Relaxed structures from a DFT study of these cases:
- a Si dangling bond (backed by three Si) with added H near the interface of HfO2/SiO2 on Si(001) (model 2)
- a Si dangling bond (backed by three Si) near the interface of HfO2/SiO2 on Si(001) (model 2)

They can include metastable forms and reference structures, such as a clean host or a free molecule. Learned potentials proposed many of the starting structures, and made any amorphous part.

A periodic cell (H5Hf33O130Si122, net moment 1 μB), relaxed in r2SCAN:
290
Lattice="10.8885 0 0 0 10.8885 0 -0.2638 -0.329 39.0348" pbc="T T T"
O 7.913 8.025 0.158
O 2.716 8.086 0.231
O 2.639 2.594 0.323
Si 8.995 9.202 0.528
Si 7.33 1.653 0.611
Si 1.627 6.908 0.566
Si 6.815 6.909 0.647
Si 1.547 1.445 0.714
Si 8.95 3.463 0.696
Si 3.817 9.21 0.713
Si 3.718 3.732 0.769
Si 10.744 8.041 1.697
Si 5.437 2.549 1.826
Si 10.747 2.555 1.937
Si 8.005 5.271 1.874
Si 2.593 5.33 2.044
Si 2.642 10.748 2.014
Si 8.068 10.783 2.015
Si 5.341 8.054 2.054
Si 9.438 6.66 3.179
Si 1.172 9.361 3.222
Si 4.065 1.228 3.284
Si 1.182 3.963 3.325
Si 6.665 3.96 3.283
Si 9.489 1.175 3.366
Si 3.992 6.655 3.377
Si 6.672 9.458 3.372
Si 2.638 2.595 4.617
Si 8.07 2.603 4.614
Si 2.549 8.03 4.614
Si 8.087 8.026 4.605
Si 5.338 5.279 4.707
Si 10.737 5.334 4.664
Si 10.81 10.698 4.704
Si 5.32 10.778 4.733
Si 1.297 1.21 6.002
Si 6.715 1.278 6.006
Si 9.402 3.947 6.023
Si 1.241 6.668 6.02
Si 6.728 6.667 6.002
Si 3.9 9.385 5.992
Si 9.421 9.352 6.041
Si 3.965 3.936 6.051
Si 5.265 7.999 7.297
Si 8.073 10.804 7.327
Si 5.358 2.593 7.402
Si 10.805 2.571 7.35
Si 2.605 5.311 7.391
Si 8.052 5.303 7.393
Si 10.791 8.01 7.407
Si 2.61 10.747 7.404
Si 6.441 9.615 8.479
Si 3.98 1.23 8.733
Si 9.443 1.219 8.738
Si 1.269 3.92 8.744
Si 9.489 6.58 8.746
Si 6.716 3.953 8.78
Si 3.979 6.661 8.767
Si 1.259 9.37 8.768
H 7.359 8.65 9.422
Si 2.644 2.586 10.076
Si 8.128 2.605 10.12
Si 10.801 5.241 10.12
Si 5.346 5.301 10.134
Si 2.627 8.022 10.147
Si 10.751 10.701 10.102
Si 5.294 10.774 10.099
Si 8.319 7.74 10.356
Si 1.265 1.192 11.365
Si 6.764 1.182 11.387
Si 4.011 3.906 11.486
Si 1.23 6.629 11.469
Si 4.019 9.378 11.507
Si 9.471 3.945 11.572
Si 6.723 6.577 11.572
Si 9.461 9.351 11.576
Si 0.023 2.519 12.812
Si 5.442 2.498 12.77
Si 2.608 5.278 12.796
Si 8.031 10.744 12.842
Si 2.587 10.775 12.769
Si 10.777 7.944 12.917
Si 5.428 8.047 12.878
Si 8.05 5.26 12.983
Si 9.497 1.18 14.12
Si 3.968 1.251 14.104
Si 4.013 6.628 14.104
Si 1.292 9.367 14.139
Si 1.37 3.855 14.237
Si 6.723 3.783 14.283
Si 6.675 9.489 14.334
Si 9.349 6.687 14.393
Si 4.959 4.897 15.337
Si 3.386 3.12 15.438
Si 10.541 4.92 15.407
Si 2.836 8.171 15.4
Si 10.657 10.544 15.458
Si 8.383 2.639 15.565
Si 4.887 10.546 15.563
Si 8.287 8.467 15.716
O 9.428 3.842 15.928
O 3.91 9.283 15.95
O 9.538 9.475 16.037
H 0.402 0.311 16.636
O 0.455 5.323 16.747
O 2.102 7.454 16.664
H 5.248 5.252 16.756
O 5.063 0.416 17.006
O 8.068 1.863 16.963
O 3.789 2.718 17.01
O 7.557 8.33 17.196
Si 1.194 6.471 17.549
Si 4.651 1.698 17.926
O 0.024 7.354 18.224
Si 7.606 1.457 18.466
O 7.55 10.71 18.544
O 6.088 2.084 18.616
O 2.137 5.636 18.575
Si 7.578 9.098 18.634
O 3.878 7.465 19.117
O 3.594 1.503 19.171
O 8.905 8.616 19.436
O 4.205 9.986 19.445
O 6.337 8.512 19.534
O 8.646 2.034 19.57
Si 10.351 7.904 19.624
Si 3.074 6.204 19.747
Si 4.766 8.555 19.917
Si 3.643 0.348 20.271
O 4.19 5.189 20.28
O 0.585 8.782 20.318
O 10.469 3.817 20.591
O 9.966 6.602 20.583
Si 9.65 2.409 20.825
O 6.798 5.804 20.801
O 2.229 -0.11 20.971
O 10.734 1.162 21.011
O 2.025 6.58 20.954
Si 5.428 5.128 21.318
O 4.574 0.715 21.526
O 4.27 8.383 21.471
O 5.573 3.576 21.703
Hf 8.272 6.718 21.73
O 6.982 10.485 21.729
Hf 0.258 5.257 21.845
Hf 1.954 8.528 21.761
Si 1.017 0.56 21.941
O 8.78 2.461 22.203
O 9.123 8.659 22.24
Si 5.702 0.243 22.539
O 6.841 7.982 22.671
Si 7.725 9.383 22.676
O 0.675 10.037 22.717
O 9.211 5.458 22.845
O 5.09 5.778 22.826
O 1.668 1.603 22.943
O 0.574 7.384 23.006
O 0.012 3.73 23.084
O 2.052 5.044 23.156
O 6.108 1.512 23.477
Hf 5.415 3.532 23.642
Hf 4.932 7.735 23.648
O 2.929 8.221 23.566
O 5.413 10.01 23.711
Hf 9.13 3.349 23.94
Hf 1.637 3.212 24.143
Hf 10.369 8.895 24.068
O 8.179 10.1 24.056
O 3.693 2.788 24.327
O 7.21 4.006 24.291
Hf 1.961 6.586 24.5
O 8.95 7.756 25.01
Hf 6.708 0.383 25.238
O -0.111 2.432 25.227
O 3.825 6.547 25.194
O 8.278 1.874 25.282
O 6.156 7.51 25.31
O 0.648 5.247 25.37
O 0.098 10.284 25.443
O 0.659 7.854 25.65
O 5.221 4.345 25.877
O 9.106 4.497 25.938
Hf 9.97 6.359 26.142
O 5.845 1.932 26.165
O 2.066 3.368 26.161
Hf 9.817 0.85 26.297
Hf 3.922 2.685 26.437
Hf 7.182 3.594 26.409
Hf 7.481 8.554 26.498
O 5.731 10.016 26.457
O 8.231 10.477 26.546
Hf 5.168 6.262 26.767
Hf 0.237 3.728 27.038
O 3.31 0.888 27.197
Hf 1.229 9.468 27.18
O 3.102 8.724 27.293
O 6.856 5.232 27.538
O 8.947 7.543 27.514
O 9.73 2.347 27.691
O 0.053 0.067 27.903
O -0.151 5.575 27.885
O 6.227 7.757 27.878
Hf 4.52 10.07 28.147
O 3.815 6.108 28.244
O 7.247 2.794 28.314
O 3.857 3.381 28.343
O 1.118 2.703 28.529
O 0.751 8.07 28.515
O 6.462 10.07 29.105
Hf 2.829 1.721 29.155
Hf 2.726 7.615 29.245
O 2.356 10.231 29.182
Hf 9.923 7.132 29.313
O 4.638 0.83 29.376
Hf 10.477 1.388 29.453
Hf 7.166 4.487 29.532
O 8.604 0.725 29.617
Hf 6.608 1.263 29.565
O 4.413 8.572 29.675
O 8.877 5.438 29.75
Hf 6.363 8.078 29.936
Hf 4.1 4.663 30.005
O 5.897 5.987 30
O 8.506 8.379 30.112
O 5.664 3.163 30.27
O 1.42 1.243 30.52
O 2.685 5.957 30.507
O 2.9 3.17 30.824
O 10.483 10.418 30.791
O 10.458 2.851 31.043
O -0.168 6.451 31.017
O 1.861 8.211 31.052
Hf 1.615 10.181 31.18
Hf 8.505 10.284 31.233
O 7.844 3.81 31.382
O 7.023 1.099 31.502
Hf 9.69 4.724 31.579
O 6.738 9.215 31.681
Hf 1.355 2.708 32.028
O 3.366 10.418 32.044
O 4.924 4.696 32.145
Hf 1.554 6.529 32.245
Hf 6.151 2.85 32.326
O 0.801 4.584 32.483
O 5.411 7.386 32.541
O 1.1 0.716 32.912
O 4.729 1.585 32.929
Si 4.749 5.989 33.136
Si 6.167 8.715 33.124
O 8.844 10.336 33.206
Si 4.179 0.123 33.296
O 8.996 5.408 33.281
O 3.191 6.265 33.349
O 0.58 7.623 33.575
O 5.251 9.877 33.769
O 7.394 8.419 34.15
O 6.597 3.339 34.177
Si 1.646 0.912 34.424
O 1.575 2.612 34.37
O 5.621 5.776 34.47
O 3.131 0.333 34.559
Si 8.536 9.534 34.578
Si 9.241 5.166 34.847
O 10.183 3.828 34.986
Si 0.036 7.664 35.08
Si 6.409 4.559 35.194
O 9.902 8.916 35.214
Si 0.795 3.578 35.51
O 10.047 6.377 35.517
O 0.727 0.403 35.636
O 1.63 4.915 35.732
O 7.88 5.009 35.694
O 7.881 10.405 35.798
O 1.334 7.566 36.087
O 5.485 4.267 36.487
Si 1.927 6.184 36.718
O 0.724 2.679 36.852
O 3.545 6.2 36.899
Si 0.204 1.145 36.99
O 9.491 1.112 37.073
Si 8.323 0.001 37.271
Si 4.672 5.2 37.522
O 7.092 0.698 38.092
O 1.143 5.892 38.126
O 8.972 9.673 38.151
O 0.818 0.468 38.314
H 9.066 3.52 38.346
O 3.906 4.136 38.442
O 5.74 6.078 38.362
H 4.182 9.477 38.54

A periodic cell (H5Hf33O130Si122, net moment 1 μB), relaxed in r2SCAN:
290
Lattice="10.8885 0 0 0 10.8885 0 -0.2638 -0.329 39.0348" pbc="T T T"
O 7.906 7.985 0.166
O 2.716 8.059 0.227
O 2.629 2.57 0.329
Si 8.989 9.165 0.524
Si 7.33 1.618 0.602
Si 1.628 6.881 0.563
Si 1.544 1.415 0.719
Si 8.947 3.431 0.694
Si 6.808 6.871 0.66
Si 3.816 9.181 0.716
Si 3.719 3.701 0.766
Si 10.737 8.008 1.686
Si 5.435 2.494 1.806
Si 10.742 2.526 1.941
Si 7.999 5.226 1.885
Si 2.598 5.305 2.04
Si 2.638 10.715 2.018
Si 8.073 10.755 2.014
Si 5.337 8.024 2.06
Si 9.438 6.63 3.17
Si 1.157 9.328 3.211
Si 4.069 1.192 3.284
Si 1.186 3.937 3.322
Si 6.665 3.874 3.275
Si 9.493 1.141 3.374
Si 3.994 6.622 3.384
Si 6.677 9.428 3.369
Si 8.072 2.545 4.641
Si 2.645 2.566 4.612
Si 2.539 8.001 4.603
Si 8.097 8.005 4.6
Si 5.338 5.211 4.674
Si 10.737 5.311 4.657
Si 5.333 10.749 4.739
Si 10.818 10.67 4.705
Si 6.742 6.587 5.936
Si 1.308 1.19 6.005
Si 9.404 3.928 6.024
Si 1.237 6.646 6.018
Si 9.428 9.333 6.046
Si 3.875 9.373 5.964
Si 6.717 1.223 6.055
Si 3.966 3.905 6.052
Si 5.032 7.688 7.04
Si 10.819 2.567 7.343
Si 5.366 2.58 7.41
Si 2.584 5.274 7.386
Si 8.066 5.3 7.394
Si 10.798 7.996 7.405
Si 2.626 10.735 7.413
Si 8.12 10.776 7.387
H 6.006 8.652 8.043
Si 4.014 1.203 8.744
Si 9.475 1.24 8.742
Si 1.249 3.917 8.748
Si 6.722 3.957 8.78
Si 3.928 6.604 8.776
Si 9.432 6.649 8.758
Si 1.261 9.369 8.77
Si 6.912 9.557 8.966
Si 2.662 2.584 10.082
Si 8.139 2.623 10.123
Si 5.357 5.316 10.139
Si 10.778 5.283 10.114
Si 2.64 8.037 10.149
Si 10.769 10.716 10.113
Si 8.138 8.002 10.185
Si 5.354 10.784 10.163
Si 1.274 1.21 11.377
Si 6.773 1.242 11.436
Si 4.017 3.929 11.49
Si 1.231 6.654 11.467
Si 6.726 6.671 11.517
Si 4.022 9.399 11.524
Si 9.469 3.976 11.572
Si 9.443 9.372 11.559
Si 2.595 -0.083 12.785
Si 0.022 2.547 12.815
Si 5.45 2.559 12.804
Si 2.605 5.302 12.797
Si 8.052 5.33 12.949
Si 10.776 7.977 12.907
Si 5.423 8.067 12.894
Si 8.047 10.777 12.859
Si 9.497 1.222 14.139
Si 3.978 1.288 14.116
Si 3.999 6.658 14.114
Si 1.281 9.403 14.141
Si 1.372 3.878 14.238
Si 6.727 3.87 14.287
Si 6.678 9.518 14.34
Si 9.355 6.724 14.385
Si 4.949 4.942 15.359
Si 10.547 4.956 15.398
Si 2.824 8.207 15.404
Si 3.388 3.152 15.454
Si 10.655 10.58 15.471
Si 8.38 2.696 15.567
Si 4.891 10.578 15.568
Si 8.289 8.497 15.718
O 9.435 3.887 15.941
O 3.905 9.319 15.939
O 9.535 9.509 16.044
H 0.408 0.332 16.652
O 0.48 5.364 16.723
O 2.105 7.508 16.686
H 5.229 5.304 16.778
O 5.062 0.44 17.015
O 8.045 1.914 16.959
O 3.79 2.745 17.025
O 7.562 8.349 17.198
Si 1.199 6.505 17.55
Si 4.648 1.719 17.938
O 0.013 7.367 18.224
O 7.556 -0.153 18.528
Si 7.603 1.484 18.462
O 6.084 2.103 18.63
O 2.138 5.661 18.573
Si 7.583 9.123 18.633
O 3.897 7.467 19.121
O 3.59 1.515 19.179
O 8.909 8.645 19.437
O 4.195 9.993 19.442
O 6.343 8.54 19.535
O 8.65 2.053 19.564
Si 10.349 7.919 19.626
Si 3.079 6.213 19.748
Si 4.771 8.568 19.918
Si 3.64 0.355 20.273
O 4.185 5.187 20.28
O 0.589 8.789 20.319
O 10.473 3.827 20.591
O 9.962 6.614 20.581
Si 9.653 2.42 20.822
O 6.793 5.813 20.796
O 2.228 -0.103 20.975
O 10.734 1.17 21.007
O 2.031 6.592 20.956
Si 5.426 5.132 21.316
O 4.575 0.717 21.527
O 4.274 8.397 21.473
O 5.576 3.58 21.702
Hf 8.269 6.723 21.729
O 6.985 10.491 21.728
Hf 0.258 5.267 21.846
Hf 1.956 8.537 21.763
Si 1.013 0.567 21.942
O 8.781 2.468 22.2
O 9.124 8.661 22.238
Si 5.705 0.248 22.539
O 6.842 7.988 22.671
Si 7.728 9.388 22.674
O 0.671 10.043 22.717
O 9.209 5.464 22.843
O 5.089 5.784 22.824
O 1.663 1.61 22.943
O 0.575 7.389 23.006
O 0.01 3.74 23.086
O 2.052 5.05 23.154
O 6.111 1.517 23.476
Hf 5.416 3.534 23.641
Hf 4.934 7.738 23.649
O 2.931 8.226 23.568
O 5.418 10.015 23.713
Hf 9.13 3.351 23.94
Hf 1.637 3.219 24.143
Hf 10.367 8.897 24.068
O 8.186 10.105 24.053
O 3.693 2.789 24.324
O 7.21 4.008 24.291
Hf 1.963 6.589 24.5
O 8.95 7.758 25.012
Hf 6.709 0.381 25.237
O -0.112 2.433 25.225
O 3.827 6.546 25.191
O 8.279 1.874 25.281
O 6.158 7.509 25.31
O 0.653 5.247 25.371
O 0.101 10.284 25.442
O 0.66 7.854 25.65
O 5.221 4.341 25.875
O 9.107 4.497 25.937
Hf 9.972 6.358 26.142
O 5.845 1.927 26.165
O 2.067 3.364 26.161
Hf 9.819 0.849 26.295
Hf 3.921 2.678 26.435
Hf 7.182 3.591 26.408
Hf 7.481 8.551 26.502
O 5.734 10.012 26.457
O 8.232 10.475 26.544
Hf 5.169 6.257 26.765
Hf 0.239 3.725 27.039
O 3.308 0.881 27.192
Hf 1.232 9.466 27.18
O 3.103 8.716 27.291
O 6.856 5.226 27.538
O 8.946 7.537 27.515
O 9.732 2.344 27.69
O 0.055 0.065 27.901
O -0.149 5.572 27.884
O 6.224 7.751 27.879
Hf 4.521 10.06 28.146
O 3.815 6.099 28.241
O 7.249 2.787 28.311
O 3.858 3.372 28.341
O 1.12 2.698 28.529
O 0.751 8.066 28.513
O 6.464 10.06 29.105
Hf 2.829 1.71 29.152
Hf 2.726 7.604 29.242
O 2.358 10.226 29.179
Hf 9.925 7.124 29.314
O 4.64 0.822 29.37
Hf 10.477 1.381 29.452
Hf 7.167 4.479 29.531
O 8.605 0.715 29.611
Hf 6.61 1.254 29.561
O 8.878 5.429 29.749
O 4.412 8.563 29.674
Hf 6.361 8.067 29.938
Hf 4.101 4.651 30.003
O 5.895 5.977 29.998
O 8.504 8.368 30.113
O 5.666 3.152 30.267
O 1.42 1.233 30.518
O 2.685 5.946 30.503
O 2.901 3.157 30.824
O 10.484 10.408 30.785
O 10.458 2.84 31.045
O -0.167 6.441 31.017
O 1.861 8.201 31.049
Hf 1.616 10.17 31.178
Hf 8.505 10.273 31.227
O 7.845 3.8 31.38
O 7.027 1.089 31.497
Hf 9.692 4.713 31.578
O 6.735 9.207 31.679
Hf 1.356 2.696 32.028
O 3.368 10.407 32.04
O 4.925 4.682 32.142
Hf 1.557 6.517 32.242
Hf 6.153 2.838 32.323
O 0.804 4.572 32.48
O 5.416 7.37 32.534
O 1.1 0.7 32.91
O 4.734 1.569 32.928
Si 4.752 5.976 33.133
Si 6.169 8.701 33.121
O 8.849 10.317 33.199
Si 4.182 0.108 33.294
O 8.999 5.393 33.281
O 3.195 6.254 33.346
O 0.585 7.607 33.575
O 5.25 9.859 33.768
O 7.398 8.399 34.141
O 6.601 3.327 34.172
Si 1.646 0.893 34.422
O 1.572 2.593 34.369
O 5.623 5.763 34.468
O 3.133 0.318 34.556
Si 8.541 9.513 34.571
Si 9.242 5.15 34.847
O 10.181 3.809 34.987
Si 0.041 7.644 35.08
Si 6.41 4.546 35.191
O 9.906 8.897 35.21
Si 0.792 3.556 35.512
O 10.051 6.359 35.517
O 0.731 0.38 35.635
O 1.63 4.892 35.731
O 7.88 4.996 35.694
O 7.883 10.381 35.79
O 1.338 7.544 36.087
O 5.486 4.247 36.482
Si 1.928 6.161 36.718
O 0.72 2.655 36.852
O 3.545 6.173 36.902
Si 0.206 1.118 36.991
O 9.494 1.077 37.076
Si 8.325 -0.035 37.267
Si 4.67 5.169 37.523
O 7.093 0.658 38.086
O 1.142 5.866 38.123
O 8.965 9.63 38.143
O 0.821 0.441 38.315
H 9.075 3.491 38.348
O 3.901 4.096 38.432
O 5.733 6.038 38.375
H 4.187 9.449 38.547

A periodic cell (H5Hf33O130Si122, charge -1), relaxed in r2SCAN:
290
Lattice="10.8885 0 0 0 10.8885 0 -0.2638 -0.329 39.0348" pbc="T T T"
O 7.943 7.984 0.163
O 2.734 8.055 0.205
O 2.649 2.567 0.334
Si 7.343 1.62 0.629
Si 1.642 6.889 0.582
Si 9.016 9.17 0.55
Si 1.561 1.417 0.744
Si 8.964 3.421 0.712
Si 6.836 6.878 0.665
Si 3.821 9.182 0.725
Si 3.733 3.701 0.789
Si 10.776 8.022 1.722
Si 5.45 2.513 1.846
Si 8.022 5.228 1.887
Si 10.751 2.511 1.967
Si 2.646 10.709 2.041
Si 8.089 10.758 2.029
Si 2.607 5.306 2.055
Si 5.352 8.029 2.055
Si 9.46 6.625 3.167
Si 4.077 1.191 3.306
Si 1.197 3.93 3.336
Si 6.685 3.914 3.307
Si 1.179 9.346 3.281
Si 9.522 1.11 3.412
Si 4.016 6.623 3.386
Si 6.689 9.427 3.37
Si 2.635 2.548 4.636
Si 8.096 2.553 4.637
Si 2.601 8.012 4.637
Si 8.089 7.968 4.563
Si 5.352 5.242 4.72
Si 10.76 5.315 4.67
Si 10.729 10.569 4.805
Si 5.351 10.751 4.755
Si 1.276 1.149 5.989
Si 9.423 3.923 6.027
Si 1.29 6.641 6.02
Si 6.741 6.641 5.994
Si 3.952 9.362 6.041
Si 6.727 1.258 6.051
Si 3.967 3.898 6.056
Si 9.253 9.155 6.237
H 8.277 8.229 7.248
Si 10.834 2.556 7.344
Si 5.367 2.587 7.413
Si 2.632 5.291 7.392
Si 8.082 5.296 7.382
Si -0.014 7.961 7.428
Si 5.356 7.998 7.354
Si 2.63 10.741 7.404
Si 8.055 10.802 7.415
Si 4.018 1.196 8.744
Si 9.456 1.242 8.743
Si 1.273 3.922 8.74
Si 9.447 6.643 8.742
Si 6.73 9.351 8.711
Si 6.738 3.955 8.775
Si 3.996 6.662 8.758
Si 1.291 9.365 8.776
Si 2.663 2.573 10.072
Si 8.138 2.613 10.132
Si 5.36 5.309 10.13
Si 10.776 5.261 10.103
Si 8.086 8.001 10.09
Si 5.362 10.698 10.081
Si 10.758 10.704 10.097
Si 2.65 8.023 10.156
Si 1.267 1.198 11.364
Si 6.758 1.184 11.38
Si 4.017 3.914 11.474
Si 1.229 6.63 11.451
Si 6.743 6.664 11.491
Si 9.399 9.347 11.504
Si 4.025 9.395 11.516
Si 9.478 3.959 11.572
Si 2.586 -0.1 12.77
Si 0.024 2.531 12.814
Si 5.445 2.511 12.758
Si 2.607 5.287 12.786
Si 8.038 10.757 12.833
Si 8.052 5.315 12.929
Si 10.746 7.957 12.858
Si 5.431 8.053 12.87
Si 9.494 1.192 14.12
Si 3.97 1.272 14.1
Si 4.013 6.641 14.091
Si 1.259 9.373 14.104
Si 6.725 3.83 14.24
Si 1.371 3.871 14.236
Si 6.672 9.501 14.326
Si 9.347 6.708 14.367
Si 4.96 4.914 15.326
Si 3.389 3.138 15.434
Si 10.535 4.943 15.389
Si 2.818 8.184 15.363
Si 8.376 2.672 15.537
Si 4.879 10.558 15.547
Si 10.65 10.552 15.45
Si 8.286 8.482 15.701
O 9.425 3.866 15.923
O 3.875 9.312 15.923
O 9.529 9.492 16.055
H 0.415 0.304 16.628
H 5.258 5.26 16.748
O 0.424 5.353 16.749
O 2.113 7.465 16.652
O 8.046 1.903 16.95
O 5.057 0.41 17.011
O 3.793 2.731 17.014
O 7.564 8.33 17.197
Si 1.19 6.495 17.526
Si 4.648 1.7 17.915
O 0.038 7.402 18.211
Si 7.603 1.472 18.443
O 7.572 10.722 18.534
O 6.082 2.078 18.625
O 2.117 5.656 18.572
Si 7.582 9.109 18.619
O 3.898 7.452 19.12
O 3.592 1.505 19.169
O 4.18 9.976 19.446
O 6.341 8.539 19.536
O 8.892 8.61 19.456
O 8.644 2.047 19.561
Si 10.357 7.923 19.61
Si 3.066 6.205 19.737
Si 4.77 8.557 19.913
Si 3.642 0.351 20.264
O 4.163 5.173 20.286
O 0.577 8.8 20.33
O 10.479 3.811 20.598
O 9.983 6.607 20.56
Si 9.649 2.405 20.811
O 6.775 5.816 20.779
O 2.232 -0.103 20.981
O 10.729 1.155 21
O 2.026 6.595 20.952
Si 5.415 5.127 21.306
O 4.579 0.712 21.519
O 4.277 8.385 21.472
O 5.578 3.578 21.698
Hf 8.266 6.739 21.675
O 6.993 10.496 21.736
Hf 0.25 5.269 21.831
Hf 1.958 8.537 21.754
Si 1.012 0.566 21.938
O 8.789 2.456 22.2
O 9.127 8.665 22.246
Si 5.705 0.249 22.536
O 6.842 7.985 22.657
Si 7.726 9.385 22.678
O 0.677 10.047 22.725
O 9.186 5.478 22.8
O 5.085 5.775 22.82
O 1.647 1.624 22.934
O 0.576 7.389 23.007
O -0.003 3.771 23.107
O 2.055 5.05 23.151
O 6.102 1.519 23.478
Hf 5.409 3.545 23.635
Hf 4.934 7.737 23.636
O 2.932 8.226 23.564
O 5.413 10.015 23.708
Hf 9.118 3.347 23.934
Hf 1.629 3.225 24.143
Hf 10.372 8.892 24.063
O 8.169 10.092 24.068
O 3.689 2.797 24.324
O 7.205 4.009 24.291
Hf 1.965 6.588 24.493
O 8.956 7.754 25.014
Hf 6.702 0.383 25.237
O -0.116 2.432 25.225
O 3.83 6.548 25.188
O 8.275 1.874 25.281
O 6.159 7.514 25.303
O 0.663 5.249 25.38
O 0.095 10.282 25.444
O 0.665 7.855 25.65
O 5.22 4.346 25.878
O 9.108 4.501 25.932
Hf 9.978 6.359 26.145
O 5.844 1.931 26.17
O 2.062 3.356 26.162
Hf 9.817 0.85 26.297
Hf 3.921 2.685 26.435
Hf 7.181 3.594 26.407
Hf 7.488 8.554 26.491
O 5.729 10.016 26.455
O 8.227 10.481 26.552
Hf 5.173 6.265 26.762
Hf 0.238 3.725 27.041
O 3.312 0.888 27.196
Hf 1.23 9.466 27.177
O 3.103 8.725 27.291
O 6.86 5.231 27.535
O 8.952 7.543 27.514
O 9.733 2.344 27.693
O 0.057 0.067 27.902
O -0.151 5.57 27.888
O 6.236 7.756 27.874
Hf 4.521 10.071 28.148
O 3.82 6.11 28.238
O 7.253 2.792 28.31
O 3.856 3.381 28.342
O 1.12 2.701 28.533
O 0.754 8.068 28.513
O 6.463 10.069 29.103
Hf 2.832 1.719 29.158
Hf 2.729 7.613 29.244
O 2.362 10.232 29.184
Hf 9.926 7.132 29.317
O 4.643 0.832 29.374
Hf 10.483 1.382 29.458
Hf 7.17 4.485 29.53
O 8.609 0.721 29.615
Hf 6.616 1.261 29.564
O 4.418 8.568 29.671
O 8.878 5.44 29.752
Hf 6.369 8.078 29.934
Hf 4.105 4.659 30.005
O 5.9 5.986 29.994
O 8.511 8.379 30.112
O 5.67 3.16 30.265
O 1.427 1.239 30.525
O 2.688 5.954 30.499
O 2.906 3.165 30.826
O 10.489 10.418 30.79
O -0.162 6.447 31.015
O 10.462 2.84 31.052
O 1.866 8.208 31.05
Hf 1.622 10.178 31.188
Hf 8.51 10.287 31.244
O 7.851 3.802 31.374
O 7.034 1.095 31.5
Hf 9.698 4.719 31.579
O 6.744 9.214 31.678
Hf 1.362 2.7 32.038
O 3.378 10.409 32.04
O 4.934 4.691 32.138
Hf 1.562 6.524 32.248
Hf 6.158 2.849 32.326
O 0.811 4.58 32.475
O 5.427 7.38 32.532
O 1.112 0.702 32.916
O 4.739 1.576 32.917
Si 4.764 5.985 33.133
Si 6.182 8.709 33.124
O 8.85 10.329 33.211
Si 4.19 0.116 33.293
O 9.004 5.394 33.278
O 3.206 6.263 33.336
O 0.596 7.612 33.578
O 5.263 9.87 33.765
O 7.411 8.407 34.141
O 6.6 3.336 34.171
Si 1.656 0.902 34.433
O 1.579 2.602 34.366
O 5.637 5.77 34.462
O 3.146 0.33 34.554
Si 8.55 9.523 34.59
Si 9.25 5.153 34.848
O 10.193 3.816 34.978
Si 0.055 7.649 35.089
Si 6.412 4.552 35.201
O 9.923 8.906 35.206
Si 0.8 3.565 35.521
O 10.052 6.368 35.509
O 0.749 0.387 35.645
O 1.634 4.904 35.733
O 7.887 4.997 35.688
O 7.89 10.378 35.808
O 1.351 7.544 36.089
O 5.485 4.253 36.48
Si 1.939 6.163 36.741
O 0.728 2.66 36.851
O 3.557 6.168 36.905
Si 0.218 1.121 37.009
O 9.506 1.075 37.065
Si 8.336 -0.033 37.293
Si 4.684 5.173 37.545
O 7.105 0.667 38.098
O 1.145 5.868 38.133
O 8.987 9.636 38.157
O 0.836 0.45 38.326
H 9.084 3.477 38.36
O 3.922 4.097 38.448
O 5.764 6.046 38.366
H 4.185 9.462 38.555
